Relaxed crystal structures

BaCu9Al4 (I4/mcm), relaxed in r2SCAN:
{"group": "I4/mcm", "cell": {"a": 8.385, "c": 11.798}, "sites": [["Ba", "4a", 0, 0, 0.25], ["Cu", "4d", 0, 0.5, 0], ["Cu", "16k", 0.0611, 0.2079, 0], ["Cu", "16l", 0.6125, 0.1125, 0.1785], ["Al", "16l", 0.1812, 0.6812, 0.1173]]}

BaCu2Al (R-3m), relaxed in r2SCAN:
{"group": "R-3m", "cell": {"a": 4.304, "c": 17.167}, "sites": [["Al", "3a", 0, 0, 0], ["Ba", "3b", 0, 0, 0.5], ["Cu", "6c", 0, 0, 0.3158]]}

BaCu9Al2 (I41/amd), relaxed in r2SCAN:
{"group": "I4_1/amd", "origin": 1, "cell": {"a": 10.272, "c": 6.731}, "sites": [["Ba", "4a", 0, 0, 0], ["Cu", "4b", 0, 0, 0.5], ["Al", "8d", 0, 0.25, 0.625], ["Cu", "32i", 0.1265, 0.2094, 0.3188]]}

BaCu6Al5 (I-42d), relaxed in r2SCAN:
{"group": "I-42d", "cell": {"a": 10.456, "c": 6.803}, "sites": [["Ba", "4a", 0, 0, 0], ["Al", "4b", 0, 0, 0.5], ["Cu", "8d", 0.4963, 0.25, 0.125], ["Cu", "16e", 0.1274, 0.2073, 0.3168], ["Al", "16e", 0.8751, 0.2088, 0.3243]]}

RaCu9Al4 (I4/mcm), relaxed in r2SCAN:
{"group": "I4/mcm", "cell": {"a": 8.427, "c": 11.887}, "sites": [["Ra", "4a", 0, 0, 0.25], ["Cu", "4d", 0, 0.5, 0], ["Cu", "16k", 0.0622, 0.2095, 0], ["Cu", "16l", 0.6117, 0.1117, 0.1786], ["Al", "16l", 0.1807, 0.6807, 0.1155]]}

BaCu3Al2 (Cmcm), relaxed in r2SCAN:
{"group": "Cmcm", "cell": {"a": 10.958, "b": 7.869, "c": 5.181}, "sites": [["Ba", "4c", 0, 0.1645, 0.25], ["Cu", "4c", 0, 0.5959, 0.25], ["Cu", "8e", 0.3055, 0, 0], ["Al", "8g", 0.1982, 0.7706, 0.25]]}

BaCu11Al2 (Ibam), relaxed in r2SCAN:
{"group": "Ibam", "cell": {"a": 8.251, "b": 8.373, "c": 11.714}, "sites": [["Ba", "4a", 0, 0, 0.25], ["Cu", "4d", 0.5, 0, 0], ["Al", "8j", 0.0673, 0.21, 0], ["Cu", "8j", 0.7958, 0.0632, 0], ["Cu", "16k", 0.6125, 0.1135, 0.1788], ["Cu", "16k", 0.1785, 0.6792, 0.1154]]}

BaCu9Al4 (Ima2), relaxed in r2SCAN:
{"group": "Ima2", "cell": {"a": 11.861, "b": 8.387, "c": 8.4}, "sites": [["Ba", "4a", 0, 0, 0], ["Cu", "4b", 0.25, 0.5016, -0.0001], ["Al", "4b", 0.25, 0.2103, 0.0699], ["Al", "4b", 0.25, 0.4432, 0.2904], ["Cu", "4b", 0.25, 0.7935, 0.932], ["Cu", "4b", 0.25, 0.5637, 0.7062], ["Al", "8c", 0.4264, 0.6193, 0.8888], ["Cu", "8c", 0.4284, 0.3855, 0.1157], ["Cu", "8c", 0.3637, 0.6816, 0.1764], ["Cu", "8c", 0.3651, 0.3221, 0.8228]]}

BaCu9Al4 (R-3m), relaxed in r2SCAN:
{"group": "R-3m", "cell": {"a": 4.127, "c": 43.095}, "sites": [["Ba", "3b", 0, 0, 0.5], ["Cu", "3a", 0, 0, 0], ["Al", "6c", 0, 0, 0.3553], ["Cu", "6c", 0, 0, 0.7056], ["Cu", "6c", 0, 0, 0.0563], ["Cu", "6c", 0, 0, 0.4142], ["Al", "6c", 0, 0, 0.7652], ["Cu", "6c", 0, 0, 0.1117]]}
